Relaxed structures from a DFT study of O on an outer site of N in free-standing monolayer MoSi2N4

They can include metastable forms and reference structures, such as a clean host or a free molecule. Learned potentials proposed many of the starting structures, and made any amorphous part.

A slab (Mo36N143OSi72, net moment 1 μB), relaxed in r2SCAN+rVV10:
252
Lattice="17.3378 0 0 -8.6689 15.015 0 0 0 23" pbc="T T F"
N 1.445 0.832 7.986
N 4.337 0.833 7.986
N 7.224 0.834 7.996
N 10.114 0.835 7.998
N 13.003 0.834 7.996
N 15.89 0.833 7.987
N 0 3.338 7.99
N 2.89 3.338 7.99
N 5.778 3.336 7.996
N 8.668 3.336 7.997
N 11.559 3.336 7.997
N 14.449 3.336 7.996
N -1.444 5.839 7.996
N 1.445 5.842 7.991
N 4.333 5.839 7.996
N 7.223 5.837 7.995
N 10.114 5.837 7.994
N 13.004 5.837 7.995
N -2.889 8.34 7.994
N 0 8.342 7.996
N 2.889 8.342 7.996
N 5.778 8.34 7.994
N 8.668 8.34 7.992
N 11.559 8.34 7.992
N -4.334 10.843 7.993
N -1.444 10.844 7.995
N 1.445 10.844 7.995
N 4.334 10.844 7.994
N 7.223 10.843 7.993
N 10.114 10.842 7.991
N -5.779 13.345 7.99
N -2.888 13.346 7.993
N 0 13.347 7.996
N 2.889 13.347 7.996
N 5.778 13.346 7.993
N 8.668 13.345 7.99
Si -0.001 1.667 8.479
Si 2.891 1.667 8.479
Si 5.779 1.668 8.49
Si 8.669 1.668 8.494
Si 11.559 1.668 8.494
Si 14.448 1.668 8.49
Si -1.444 4.171 8.492
Si 1.445 4.173 8.486
Si 4.333 4.171 8.492
Si 7.223 4.17 8.493
Si 10.114 4.169 8.492
Si 13.004 4.17 8.493
Si -2.889 6.672 8.491
Si 0.001 6.674 8.492
Si 2.889 6.674 8.492
Si 5.778 6.672 8.491
Si 8.668 6.671 8.489
Si 11.559 6.671 8.489
Si -4.334 9.174 8.488
Si -1.444 9.175 8.491
Si 1.445 9.176 8.492
Si 4.334 9.175 8.491
Si 7.223 9.174 8.488
Si 10.114 9.173 8.486
Si -5.779 11.677 8.486
Si -2.889 11.678 8.489
Si 0 11.678 8.491
Si 2.889 11.678 8.491
Si 5.779 11.678 8.489
Si 8.669 11.677 8.486
Si -7.224 14.179 8.484
Si -4.334 14.18 8.485
Si -1.445 14.181 8.491
Si 1.445 14.181 8.492
Si 4.334 14.181 8.491
Si 7.223 14.18 8.485
N -0.006 1.665 10.211
N 2.896 1.665 10.211
N 5.777 1.669 10.225
N 8.667 1.668 10.229
N 11.56 1.668 10.229
N 14.45 1.669 10.225
N -1.444 4.171 10.228
N 1.445 4.181 10.219
N 4.334 4.171 10.228
N 7.222 4.169 10.227
N 10.114 4.167 10.226
N 13.005 4.169 10.227
N -2.889 6.671 10.225
N 0 6.673 10.226
N 2.889 6.673 10.226
N 5.779 6.672 10.225
N 8.669 6.67 10.223
N 11.559 6.67 10.223
N -4.334 9.174 10.222
N -1.445 9.176 10.225
N 1.445 9.177 10.226
N 4.334 9.176 10.225
N 7.223 9.174 10.222
N 10.114 9.172 10.221
N -5.781 11.676 10.221
N -2.89 11.678 10.224
N -0.001 11.679 10.225
N 2.89 11.679 10.225
N 5.779 11.678 10.224
N 8.67 11.676 10.221
N -7.224 14.176 10.22
N -4.336 14.18 10.22
N -1.446 14.182 10.225
N 1.445 14.182 10.227
N 4.336 14.182 10.225
N 7.225 14.18 10.22
Mo 1.445 2.504 11.437
Mo 0 -0.001 11.461
Mo 2.889 0 11.46
Mo 5.776 0.001 11.468
Mo 8.667 0 11.471
Mo 11.56 0 11.471
Mo 14.452 0.001 11.468
Mo -1.442 2.502 11.468
Mo 4.331 2.502 11.468
Mo 7.221 2.501 11.473
Mo 10.114 2.5 11.473
Mo 13.006 2.501 11.473
Mo -2.889 5.004 11.473
Mo 0.001 5.005 11.473
Mo 2.889 5.005 11.473
Mo 5.778 5.004 11.473
Mo 8.668 5.002 11.469
Mo 11.559 5.002 11.469
Mo -4.335 7.506 11.467
Mo -1.445 7.508 11.47
Mo 1.445 7.508 11.471
Mo 4.334 7.508 11.47
Mo 7.224 7.506 11.467
Mo 10.114 7.504 11.466
Mo -2.89 10.01 11.468
Mo 0 10.011 11.47
Mo 2.89 10.011 11.47
Mo 5.779 10.01 11.468
Mo 8.669 10.006 11.465
Mo 11.558 10.006 11.465
Mo -4.336 12.511 11.466
Mo -1.446 12.513 11.469
Mo 1.445 12.513 11.47
Mo 4.336 12.513 11.469
Mo 7.225 12.511 11.466
Mo 10.114 12.508 11.466
N 0.03 1.665 12.697
N 2.86 1.665 12.697
N 5.768 1.667 12.716
N 8.665 1.666 12.718
N 11.562 1.666 12.718
N 14.459 1.667 12.716
N -1.444 4.171 12.725
N 1.445 4.153 12.714
N 4.333 4.171 12.725
N 7.224 4.17 12.715
N 10.114 4.169 12.715
N 13.003 4.17 12.715
N -2.892 6.676 12.712
N -0.001 6.674 12.714
N 2.89 6.674 12.714
N 5.782 6.676 12.712
N 8.669 6.671 12.711
N 11.558 6.671 12.711
N -4.336 9.174 12.71
N -1.446 9.178 12.714
N 1.445 9.178 12.714
N 4.335 9.177 12.714
N 7.225 9.174 12.71
N 10.114 9.171 12.709
N -5.779 11.672 12.709
N -2.893 11.68 12.713
N -0.001 11.68 12.713
N 2.89 11.68 12.713
N 5.782 11.68 12.713
N 8.668 11.672 12.709
N -7.224 14.188 12.718
N -4.342 14.182 12.708
N -1.449 14.182 12.713
N 1.445 14.181 12.715
N 4.338 14.182 12.713
N 7.231 14.181 12.708
Si 0.086 1.753 14.416
Si 2.803 1.755 14.416
Si 7.227 4.169 14.449
Si 10.114 4.167 14.45
Si 13 4.169 14.45
Si -2.893 6.681 14.446
Si 5.783 6.682 14.446
Si 8.669 6.669 14.446
Si 11.558 6.669 14.446
Si -4.333 9.171 14.445
Si -1.444 9.179 14.449
Si 1.445 9.179 14.449
Si 4.333 9.179 14.449
Si 7.222 9.171 14.444
Si 10.114 9.165 14.443
Si -5.771 11.652 14.442
Si -2.892 11.685 14.447
Si -0.001 11.684 14.448
Si 2.89 11.684 14.448
Si 5.782 11.685 14.447
Si 8.66 11.652 14.442
Si -7.225 14.066 14.425
Si -4.351 14.199 14.441
Si -1.454 14.187 14.448
Si 1.445 14.185 14.449
Si 4.343 14.187 14.448
Si 7.24 14.198 14.441
Si 5.743 1.673 14.453
Si 8.659 1.668 14.453
Si 11.568 1.668 14.453
Si 14.484 1.673 14.453
Si 1.445 4.126 14.458
Si -1.464 4.193 14.466
Si 4.354 4.194 14.466
Si 0.005 6.671 14.45
Si 2.884 6.671 14.45
N 7.201 0.839 14.944
N 10.113 0.837 14.946
N 13.026 0.839 14.944
N 4.258 0.859 14.922
N 15.969 0.859 14.922
N 5.787 3.34 14.949
N 8.67 3.336 14.947
N 11.558 3.336 14.947
N 14.441 3.339 14.949
N 1.445 5.827 14.931
N 7.225 5.84 14.942
N 10.114 5.837 14.943
N 13.002 5.84 14.942
N -1.453 5.861 14.946
N 4.343 5.861 14.946
N -2.89 8.347 14.944
N 0.001 8.345 14.943
N 2.888 8.345 14.943
N 5.78 8.347 14.944
N 8.668 8.338 14.94
N 11.559 8.338 14.94
N -4.33 10.836 14.944
N 7.219 10.836 14.944
N 10.114 10.833 14.939
N -1.447 10.851 14.943
N 1.445 10.85 14.943
N 4.336 10.851 14.943
N -5.772 13.318 14.945
N 8.661 13.317 14.945
N -2.905 13.359 14.94
N -0.005 13.353 14.943
N 2.894 13.353 14.943
N 5.794 13.359 14.94
O 1.443 0.65 15.014
N -0.041 3.383 15.013
N 2.931 3.385 15.013

A slab (Mo36N143OSi72, net moment 1 μB), relaxed in r2SCAN+rVV10:
252
Lattice="17.3378 0 0 -8.6689 15.015 0 0 0 23" pbc="T T F"
N 1.444 0.835 7.938
N 4.335 0.835 7.927
N 7.227 0.834 7.92
N 10.117 0.833 7.921
N 13.007 0.834 7.929
N 15.896 0.835 7.938
N 0.001 3.334 7.939
N 2.89 3.338 7.927
N 5.782 3.339 7.919
N 8.673 3.338 7.918
N 11.563 3.337 7.923
N 14.452 3.336 7.932
N -1.444 5.837 7.936
N 1.445 5.838 7.932
N 4.335 5.842 7.921
N 7.227 5.843 7.918
N 10.117 5.842 7.921
N 13.006 5.84 7.927
N -2.89 8.342 7.933
N -0.001 8.34 7.933
N 2.889 8.342 7.928
N 5.78 8.346 7.922
N 8.671 8.346 7.924
N 11.56 8.345 7.928
N -4.337 10.847 7.936
N -1.447 10.844 7.933
N 1.443 10.844 7.93
N 4.335 10.846 7.928
N 7.226 10.849 7.93
N 10.115 10.849 7.933
N -2.891 13.348 7.932
N 0 13.346 7.928
N 2.891 13.346 7.927
N 5.781 13.348 7.932
N 8.67 13.35 7.939
N -5.781 13.35 7.939
Si 0.001 1.668 8.439
Si 2.891 1.67 8.424
Si 5.782 1.67 8.416
Si 8.672 1.669 8.414
Si 11.561 1.669 8.419
Si 14.451 1.668 8.429
Si -1.443 4.169 8.433
Si 1.447 4.17 8.43
Si 4.337 4.173 8.416
Si 7.228 4.174 8.412
Si 10.117 4.173 8.415
Si 13.006 4.172 8.423
Si -2.889 6.673 8.428
Si 0 6.672 8.43
Si 2.89 6.673 8.423
Si 5.781 6.676 8.415
Si 8.672 6.677 8.415
Si 11.561 6.676 8.421
Si -4.335 9.178 8.428
Si -1.446 9.176 8.428
Si 1.444 9.175 8.426
Si 4.334 9.177 8.422
Si 7.225 9.179 8.42
Si 10.115 9.179 8.423
Si -5.78 11.682 8.434
Si -2.891 11.68 8.43
Si -0.001 11.678 8.426
Si 2.889 11.678 8.424
Si 5.779 11.68 8.425
Si 8.67 11.681 8.43
Si -7.224 14.183 8.439
Si -4.335 14.184 8.43
Si -1.445 14.182 8.423
Si 1.445 14.181 8.421
Si 4.335 14.181 8.425
Si 7.225 14.182 8.433
N 5.788 1.67 10.149
N 8.674 1.669 10.148
N 4.34 4.177 10.149
N 7.232 4.176 10.145
N 10.12 4.175 10.149
N 5.781 6.678 10.149
N 8.674 6.678 10.149
N 0.001 1.665 10.175
N 2.894 1.671 10.157
N 11.56 1.668 10.152
N 14.452 1.669 10.164
N -1.442 4.164 10.169
N 1.446 4.166 10.165
N 13.008 4.173 10.157
N -2.887 6.672 10.163
N 0 6.669 10.164
N 2.889 6.671 10.158
N 11.564 6.678 10.155
N -4.335 9.18 10.163
N -1.446 9.175 10.163
N 1.443 9.173 10.16
N 4.333 9.175 10.156
N 7.224 9.178 10.153
N 10.118 9.181 10.158
N -5.784 11.686 10.17
N -2.894 11.682 10.164
N -0.003 11.678 10.16
N 2.887 11.677 10.158
N 5.777 11.678 10.16
N 8.671 11.682 10.165
N -7.227 14.185 10.175
N -4.337 14.185 10.165
N -1.446 14.182 10.158
N 1.443 14.18 10.155
N 4.333 14.18 10.159
N 7.223 14.181 10.168
Mo 2.891 0.008 11.412
Mo 5.781 0.005 11.403
Mo 8.669 0.002 11.398
Mo 11.555 0 11.4
Mo 14.443 -0.001 11.407
Mo 17.334 -0.001 11.42
Mo -1.443 2.498 11.419
Mo 1.452 2.5 11.413
Mo 4.348 2.511 11.386
Mo 7.233 2.508 11.39
Mo 10.116 2.506 11.392
Mo 13.001 2.505 11.399
Mo -2.886 5.004 11.408
Mo 0.002 5 11.411
Mo 2.894 5.004 11.403
Mo 5.788 5.01 11.39
Mo 8.675 5.01 11.391
Mo 11.562 5.008 11.398
Mo -4.332 7.51 11.405
Mo -1.444 7.506 11.407
Mo 1.445 7.504 11.405
Mo 4.335 7.507 11.399
Mo 7.227 7.509 11.393
Mo 10.118 7.511 11.398
Mo -5.779 10.015 11.409
Mo -2.891 10.012 11.407
Mo -0.002 10.009 11.405
Mo 2.887 10.008 11.402
Mo 5.777 10.008 11.4
Mo 8.669 10.009 11.4
Mo -7.227 12.518 11.419
Mo -4.338 12.518 11.412
Mo -1.447 12.515 11.405
Mo 1.442 12.512 11.402
Mo 4.33 12.511 11.404
Mo 7.22 12.51 11.408
N 2.915 1.682 12.635
N 5.797 1.68 12.638
N 8.675 1.674 12.637
N 11.553 1.672 12.64
N 14.431 1.67 12.646
N 4.351 4.179 12.639
N 7.235 4.177 12.634
N 10.117 4.175 12.637
N 13.002 4.172 12.646
N 2.892 6.67 12.647
N 5.786 6.675 12.638
N 8.673 6.675 12.638
N 11.561 6.676 12.645
N 1.443 9.173 12.648
N 4.332 9.172 12.645
N 7.223 9.171 12.641
N 10.114 9.176 12.647
N -0.003 11.678 12.648
N 2.884 11.676 12.647
N 5.773 11.672 12.648
N 8.661 11.665 12.647
N -1.446 14.185 12.647
N 1.44 14.182 12.645
N 4.326 14.179 12.648
N 0.015 1.65 12.682
N -1.442 4.166 12.659
N 1.45 4.163 12.655
N -2.888 6.673 12.651
N 0.001 6.67 12.652
N -4.335 9.179 12.652
N -1.445 9.176 12.65
N -5.782 11.686 12.66
N -2.892 11.681 12.652
N -7.232 14.207 12.682
N -4.338 14.19 12.656
N 7.212 14.175 12.656
Si -0.09 1.633 14.407
Si 3.004 1.72 14.358
Si 5.828 1.683 14.372
Si 8.681 1.672 14.371
Si 11.543 1.669 14.374
Si 14.397 1.665 14.378
Si 1.455 4.148 14.39
Si -1.445 4.157 14.395
Si 4.366 4.198 14.373
Si 7.241 4.181 14.368
Si 10.118 4.176 14.371
Si 13 4.174 14.38
Si -2.888 6.67 14.386
Si 0.001 6.663 14.386
Si 2.888 6.665 14.382
Si 5.787 6.68 14.372
Si 8.675 6.676 14.372
Si 11.561 6.676 14.379
Si -4.337 9.18 14.386
Si -1.448 9.174 14.385
Si 1.438 9.169 14.383
Si 4.325 9.167 14.38
Si 7.216 9.163 14.375
Si 10.113 9.174 14.381
Si 8.641 11.641 14.38
Si -5.792 11.689 14.396
Si -2.897 11.683 14.386
Si -0.008 11.675 14.383
Si 2.876 11.67 14.382
Si 5.76 11.662 14.383
Si -7.295 14.135 14.409
Si -4.346 14.201 14.391
Si -1.45 14.183 14.382
Si 1.433 14.177 14.38
Si 4.311 14.172 14.383
Si 7.184 14.158 14.393
N 4.414 0.847 14.891
N 7.252 0.837 14.873
N 10.11 0.831 14.873
N 12.967 0.826 14.877
N 15.8 0.816 14.881
N 0.002 3.302 14.898
N 8.679 3.341 14.866
N 11.556 3.337 14.871
N 14.436 3.333 14.879
N 2.935 3.382 14.886
N 5.804 3.351 14.867
N -1.445 5.829 14.884
N 1.443 5.824 14.879
N 7.232 5.846 14.867
N 10.117 5.842 14.871
N 13.002 5.84 14.878
N 4.348 5.856 14.874
N -2.893 8.341 14.881
N -0.005 8.334 14.88
N 2.882 8.334 14.877
N 5.774 8.339 14.874
N 8.667 8.34 14.872
N 11.558 8.342 14.879
N -1.453 10.843 14.88
N 1.433 10.837 14.878
N 4.317 10.832 14.878
N 7.2 10.819 14.877
N 10.104 10.839 14.88
N -4.343 10.851 14.884
N -0.009 13.343 14.877
N 2.871 13.337 14.878
N 5.744 13.327 14.883
N 8.61 13.283 14.88
N -5.807 13.37 14.9
N -2.9 13.351 14.879
O 1.024 0.602 15.082

A slab (Mo36N143OSi72, charge +1), relaxed in HSE06:
252
Lattice="17.2989 0 0 -8.6494 14.9813 0 0 0 23" pbc="T T F"
N 1.441 0.832 8.033
N 4.327 0.832 8.036
N 7.209 0.833 8.044
N 10.091 0.833 8.046
N 12.973 0.833 8.044
N 15.855 0.832 8.036
N -0.001 3.331 8.036
N 2.884 3.331 8.036
N 5.767 3.33 8.043
N 8.65 3.33 8.047
N 11.532 3.33 8.047
N 14.415 3.33 8.043
N -1.443 5.827 8.044
N 1.441 5.828 8.039
N 4.326 5.827 8.044
N 7.208 5.826 8.047
N 10.091 5.826 8.048
N 12.973 5.826 8.047
N -2.884 8.323 8.045
N 0 8.324 8.043
N 2.883 8.324 8.043
N 5.767 8.323 8.045
N 8.65 8.322 8.047
N 11.532 8.322 8.047
N -4.325 10.819 8.044
N -1.441 10.819 8.043
N 1.442 10.82 8.043
N 4.324 10.819 8.043
N 7.208 10.819 8.044
N 10.091 10.819 8.043
N -5.765 13.315 8.036
N -2.881 13.316 8.039
N 0.001 13.317 8.043
N 2.882 13.317 8.043
N 5.764 13.316 8.039
N 8.648 13.315 8.036
Si -0.002 1.666 8.519
Si 2.885 1.666 8.519
Si 5.768 1.665 8.53
Si 8.65 1.665 8.535
Si 11.532 1.665 8.535
Si 14.414 1.665 8.53
Si -1.443 4.163 8.53
Si 1.442 4.164 8.523
Si 4.326 4.163 8.529
Si 7.209 4.162 8.536
Si 10.091 4.162 8.537
Si 12.973 4.162 8.536
Si -2.884 6.659 8.535
Si 0 6.66 8.531
Si 2.883 6.66 8.531
Si 5.767 6.659 8.535
Si 8.65 6.658 8.537
Si 11.532 6.658 8.537
Si -4.325 9.154 8.535
Si -1.442 9.155 8.534
Si 1.442 9.156 8.533
Si 4.325 9.155 8.533
Si 7.208 9.154 8.535
Si 10.091 9.154 8.536
Si -5.766 11.65 8.529
Si -2.882 11.651 8.531
Si 0 11.652 8.533
Si 2.883 11.652 8.533
Si 5.765 11.651 8.531
Si 8.649 11.65 8.529
Si -7.208 14.147 8.518
Si -4.323 14.148 8.522
Si -1.44 14.149 8.531
Si 1.442 14.149 8.534
Si 4.323 14.149 8.531
Si 7.206 14.148 8.523
N -0.003 1.667 10.259
N 2.886 1.666 10.258
N 5.767 1.667 10.27
N 8.649 1.666 10.274
N 11.533 1.666 10.274
N 14.415 1.667 10.27
N -1.444 4.161 10.27
N 1.442 4.164 10.262
N 4.327 4.161 10.27
N 7.208 4.161 10.275
N 10.091 4.162 10.276
N 12.974 4.161 10.275
N -2.884 6.658 10.274
N -0.001 6.659 10.27
N 2.884 6.659 10.27
N 5.767 6.658 10.274
N 8.65 6.658 10.276
N 11.532 6.658 10.276
N -4.326 9.155 10.274
N -1.442 9.155 10.271
N 1.442 9.155 10.27
N 4.325 9.155 10.271
N 7.209 9.155 10.274
N 10.091 9.155 10.275
N -5.768 11.651 10.269
N -2.883 11.651 10.269
N 0 11.652 10.27
N 2.883 11.652 10.27
N 5.766 11.651 10.269
N 8.651 11.651 10.27
N -7.208 14.146 10.258
N -4.322 14.148 10.262
N -1.441 14.15 10.27
N 1.442 14.15 10.272
N 4.324 14.15 10.27
N 7.205 14.148 10.262
Mo 2.886 -0.001 11.482
Mo 5.767 0 11.497
Mo 8.65 0 11.502
Mo 11.532 0 11.502
Mo 14.415 0 11.498
Mo -1.443 2.498 11.498
Mo 1.442 2.5 11.482
Mo 4.326 2.498 11.498
Mo 7.208 2.497 11.504
Mo 10.091 2.497 11.506
Mo 12.974 2.497 11.505
Mo -2.883 4.994 11.505
Mo 0 4.994 11.498
Mo 2.884 4.994 11.497
Mo 5.766 4.994 11.504
Mo 8.649 4.994 11.506
Mo 11.533 4.994 11.506
Mo -4.325 7.491 11.505
Mo -1.442 7.491 11.502
Mo 1.442 7.491 11.5
Mo 4.325 7.491 11.502
Mo 7.208 7.491 11.505
Mo 10.091 7.491 11.506
Mo -5.766 9.988 11.504
Mo -2.883 9.987 11.502
Mo 0 9.988 11.501
Mo 2.883 9.988 11.501
Mo 5.766 9.987 11.502
Mo 8.649 9.988 11.504
Mo -7.208 12.483 11.498
Mo -4.324 12.484 11.497
Mo -1.442 12.484 11.5
Mo 1.442 12.485 11.501
Mo 4.325 12.484 11.5
Mo 7.207 12.484 11.497
Mo 8.647 14.98 11.482
N 0.019 1.654 12.719
N 2.864 1.654 12.719
N 5.761 1.662 12.734
N 8.648 1.664 12.736
N 11.534 1.664 12.736
N 14.42 1.662 12.734
N -1.437 4.159 12.734
N 1.442 4.157 12.724
N 4.32 4.159 12.734
N 7.206 4.16 12.737
N 10.091 4.161 12.738
N 12.976 4.16 12.737
N -2.882 6.658 12.736
N 0.001 6.657 12.731
N 2.883 6.657 12.731
N 5.765 6.658 12.736
N 8.649 6.659 12.737
N 11.533 6.659 12.738
N -4.325 9.157 12.735
N -1.442 9.155 12.733
N 1.442 9.155 12.732
N 4.325 9.155 12.733
N 7.208 9.157 12.735
N 10.091 9.157 12.737
N -5.766 11.658 12.734
N -2.884 11.654 12.731
N -0.001 11.652 12.732
N 2.884 11.652 12.732
N 5.767 11.654 12.731
N 8.649 11.658 12.734
N -1.443 14.149 12.731
N 1.442 14.149 12.733
N 4.326 14.149 12.731
N -7.208 14.171 12.719
N -4.329 14.151 12.724
N 7.212 14.151 12.724
Si -0.057 1.698 14.411
Si 2.94 1.697 14.411
Si -7.208 14.083 14.411
Si 5.776 1.667 14.467
Si 8.651 1.665 14.471
Si 11.531 1.665 14.471
Si 14.406 1.668 14.467
Si -1.449 4.168 14.467
Si 1.442 4.171 14.451
Si 4.332 4.168 14.467
Si 7.211 4.163 14.472
Si 10.091 4.162 14.473
Si 12.971 4.163 14.472
Si -2.884 6.66 14.471
Si -0.001 6.662 14.466
Si 2.884 6.662 14.466
Si 5.767 6.66 14.471
Si 8.65 6.658 14.473
Si 11.532 6.658 14.473
Si -4.324 9.154 14.471
Si -1.441 9.156 14.468
Si 1.442 9.156 14.467
Si 4.324 9.155 14.468
Si 7.207 9.154 14.471
Si 10.091 9.152 14.472
Si -5.764 11.643 14.467
Si 8.647 11.643 14.467
Si -2.881 11.65 14.466
Si 0.001 11.652 14.467
Si 2.882 11.652 14.467
Si 5.764 11.65 14.466
Si -4.316 14.144 14.451
Si -1.439 14.148 14.466
Si 1.442 14.149 14.468
Si 4.322 14.148 14.466
Si 7.199 14.144 14.451
O 1.442 0.832 14.885
N 4.309 0.83 14.96
N 7.205 0.831 14.964
N 10.091 0.831 14.964
N 12.977 0.831 14.964
N 15.873 0.831 14.96
N 0.01 3.317 14.96
N 2.874 3.316 14.96
N 5.763 3.327 14.966
N 8.649 3.328 14.966
N 11.533 3.328 14.966
N 14.419 3.327 14.966
N -1.439 5.824 14.964
N 1.442 5.822 14.958
N 4.322 5.824 14.964
N 7.207 5.826 14.966
N 10.091 5.826 14.967
N 12.975 5.826 14.966
N -2.882 8.323 14.964
N 0 8.322 14.961
N 2.883 8.322 14.961
N 5.765 8.323 14.964
N 8.649 8.324 14.966
N 11.533 8.324 14.966
N -4.325 10.823 14.964
N -1.442 10.821 14.961
N 1.442 10.82 14.96
N 4.325 10.821 14.961
N 7.208 10.823 14.964
N 10.091 10.824 14.965
N -5.772 13.331 14.96
N -2.887 13.319 14.958
N -0.001 13.317 14.961
N 2.884 13.317 14.961
N 5.77 13.319 14.958
N 8.656 13.332 14.96
